Relaxed structures from a DFT study of Al(EtCp)I adsorbed on Al/Co-terminated CoAl(110)

They can include metastable forms and reference structures, such as a clean host or a free molecule. Learned potentials proposed many of the starting structures, and made any amorphous part.

A slab (Al33C7Co32H9I), relaxed in rev-vdW-DF2 with the first 32 atoms held:
82
Lattice="9.8332 0 0 -3.2777 9.2708 0 0 0 25" pbc="T T F"
Al 0 0 6
Co 2.458 0 6
Al 4.917 0 6
Co 7.375 0 6
Co -0.819 2.318 6
Al 1.639 2.318 6
Co 4.097 2.318 6
Al 6.555 2.318 6
Al -1.639 4.635 6
Co 0.819 4.635 6
Al 3.278 4.635 6
Co 5.736 4.635 6
Co -2.458 6.953 6
Al 0 6.953 6
Co 2.458 6.953 6
Al 4.917 6.953 6
Co 0.819 1.159 8.007
Al 3.278 1.159 8.007
Co 5.736 1.159 8.007
Al 8.194 1.159 8.007
Al 0 3.477 8.007
Co 2.458 3.477 8.007
Al 4.917 3.477 8.007
Co 7.375 3.477 8.007
Co -0.819 5.794 8.007
Al 1.639 5.794 8.007
Co 4.097 5.794 8.007
Al 6.555 5.794 8.007
Al -1.639 8.112 8.007
Co 0.819 8.112 8.007
Al 3.278 8.112 8.007
Co 5.736 8.112 8.007
Co 7.365 0.011 10.017
Al 1.631 2.325 10.014
Co 4.111 2.305 10.017
Al 6.556 2.317 10.038
Co 9.01 2.323 9.982
Co 0.814 4.639 9.984
Al 3.279 4.636 9.994
Co 5.736 4.629 9.992
Al 8.188 4.64 10.001
Al 4.926 6.945 10.018
Co -2.452 6.955 9.991
Al 0.004 6.956 10.044
Co 2.446 6.957 10.017
Co -0.804 9.263 10.014
Al 6.553 9.269 9.992
Al 1.646 9.261 10.056
Co 0.802 1.163 11.94
Co 2.45 3.492 11.943
Co 7.383 3.517 11.932
Co -0.855 5.774 11.935
Co 4.078 5.756 11.93
Co 5.764 8.139 11.927
Al 3.288 1.149 12.052
Co 5.745 1.139 12.08
Al 8.22 1.187 12.099
Al -0.013 3.486 12.103
Al 4.897 3.465 12.117
Al 1.62 5.762 12.104
Al 6.528 5.81 12.13
Al -1.636 8.137 12.105
Co 0.84 8.113 12.113
Al 3.332 8.071 12.057
Al 1.853 2.159 13.873
C 5.913 0.254 13.952
C 5.035 1.402 14.014
C 1.78 8.297 13.972
C 0.392 8.692 14.105
C 3.622 0.932 14.308
H 6.886 0.249 14.454
H 5.381 2.314 14.51
H 2.147 7.391 14.468
H -0.445 6.78 14.639
H -1.604 8.112 14.737
C -0.55 7.837 14.942
H 3.384 1.158 15.367
I 0.874 2.835 16.118
C -0.293 7.968 16.45
H 0.752 7.725 16.694
H -0.509 8.981 16.821
H -0.939 7.27 17.002

A slab (Al33C7Co32H9I), relaxed in rev-vdW-DF2 with the first 32 atoms held:
82
Lattice="9.8332 0 0 -3.2777 9.2708 0 0 0 25" pbc="T T F"
Al 0 0 6
Co 2.458 0 6
Al 4.917 0 6
Co 7.375 0 6
Co -0.819 2.318 6
Al 1.639 2.318 6
Co 4.097 2.318 6
Al 6.555 2.318 6
Al -1.639 4.635 6
Co 0.819 4.635 6
Al 3.278 4.635 6
Co 5.736 4.635 6
Co -2.458 6.953 6
Al 0 6.953 6
Co 2.458 6.953 6
Al 4.917 6.953 6
Co 0.819 1.159 8.007
Al 3.278 1.159 8.007
Co 5.736 1.159 8.007
Al 8.194 1.159 8.007
Al 0 3.477 8.007
Co 2.458 3.477 8.007
Al 4.917 3.477 8.007
Co 7.375 3.477 8.007
Co -0.819 5.794 8.007
Al 1.639 5.794 8.007
Co 4.097 5.794 8.007
Al 6.555 5.794 8.007
Al -1.639 8.112 8.007
Co 0.819 8.112 8.007
Al 3.278 8.112 8.007
Co 5.736 8.112 8.007
Co 2.452 0.002 9.987
Co 7.375 0.003 9.99
Al 1.654 2.317 10.032
Co 4.091 2.319 9.998
Al 6.562 2.31 10.032
Co 9.003 2.316 10.001
Al 3.279 4.634 10.014
Co 5.749 4.626 10.01
Al 8.184 4.647 10.046
Co 0.824 4.652 10.004
Co -2.446 6.946 10.015
Co 2.454 6.95 9.984
Al -0.01 6.957 10.048
Al 4.905 6.964 10.019
Al 1.642 9.262 9.994
Al 6.551 9.264 10.004
Co 5.71 1.107 11.925
Al -0.016 3.507 11.93
Co 4.076 5.789 11.934
Co 0.853 8.15 11.937
Co 5.743 8.138 11.943
Co 0.82 1.147 11.983
Al 4.947 3.432 12.012
Al 6.505 5.838 12.047
Al 3.275 1.127 12.09
Al 8.2 1.168 12.11
Co 2.474 3.512 12.059
Co 7.38 3.488 12.093
Co -0.85 5.76 12.143
Al 1.613 5.838 12.053
Al -1.618 8.13 12.09
Al 3.298 8.107 12.15
Al 1.059 2.331 13.911
C 7.141 4.367 13.947
C -1.822 5.582 13.976
C 8 3.211 14.064
C -0.442 5.18 14.158
H 6.153 4.397 14.416
H 7.601 2.306 14.535
C -0.44 3.669 14.479
H -2.192 6.497 14.455
I 3.254 3.678 14.675
H 1.513 5.982 14.723
H 0.206 7.151 14.669
C 0.446 6.116 14.968
H -0.381 3.576 15.585
C 0.275 5.96 16.485
H 0.662 4.996 16.846
H -0.784 6.036 16.777
H 0.83 6.753 17.008

A slab (Al33C7Co32H9I), relaxed in rev-vdW-DF2 with the first 32 atoms held:
82
Lattice="9.8332 0 0 -3.2777 9.2708 0 0 0 25" pbc="T T F"
Al 0 0 6
Co 2.458 0 6
Al 4.917 0 6
Co 7.375 0 6
Co -0.819 2.318 6
Al 1.639 2.318 6
Co 4.097 2.318 6
Al 6.555 2.318 6
Al -1.639 4.635 6
Co 0.819 4.635 6
Al 3.278 4.635 6
Co 5.736 4.635 6
Co -2.458 6.953 6
Al 0 6.953 6
Co 2.458 6.953 6
Al 4.917 6.953 6
Co 0.819 1.159 8.007
Al 3.278 1.159 8.007
Co 5.736 1.159 8.007
Al 8.194 1.159 8.007
Al 0 3.477 8.007
Co 2.458 3.477 8.007
Al 4.917 3.477 8.007
Co 7.375 3.477 8.007
Co -0.819 5.794 8.007
Al 1.639 5.794 8.007
Co 4.097 5.794 8.007
Al 6.555 5.794 8.007
Al -1.639 8.112 8.007
Co 0.819 8.112 8.007
Al 3.278 8.112 8.007
Co 5.736 8.112 8.007
Al 0.007 0 9.998
Co 2.47 -0.001 9.995
Al 4.923 0.005 10.018
Co 7.372 0 10.009
Al 1.623 2.33 10.04
Co 4.085 2.308 9.992
Al 6.562 2.298 10.024
Co 9.004 2.325 10.003
Al -1.632 4.643 9.999
Co 0.821 4.628 10.005
Al 3.262 4.644 10.012
Co 5.733 4.644 9.99
Al 4.926 6.94 10.047
Co 7.374 6.949 10.001
Al -0.012 6.965 10.032
Co 2.465 6.956 10.01
Co 0.793 1.12 11.936
Al 4.896 3.483 11.902
Co 5.784 8.143 11.945
Al 3.186 1.205 12.036
Co 7.384 3.498 11.962
Co -0.853 5.763 11.953
Al 1.551 5.849 12.012
Al 3.365 8.067 12.032
Co 0.863 8.18 11.996
Co 5.71 1.154 12.077
Al 8.219 1.16 12.117
Al 0.002 3.445 12.146
Co 2.475 3.565 12.064
Co 4.056 5.726 12.116
Al 6.544 5.791 12.132
Al -1.617 8.103 12.131
Al 6.398 2.76 13.844
C 3.728 4.341 13.799
H 2.718 3.789 13.857
C 3.68 5.775 14.115
I 1.59 9.148 14.303
H 2.718 6.253 14.353
H 5.32 8.05 14.471
C 4.8 3.727 14.742
C 4.802 6.079 15.021
H 4.334 2.973 15.4
C 5.379 4.909 15.416
C 5.184 7.467 15.412
H -2.521 7.149 15.723
H 4.329 7.952 15.92
H 6.224 4.843 16.105
C 6.45 7.583 16.254
H 6.682 8.638 16.458
H 6.348 7.066 17.22
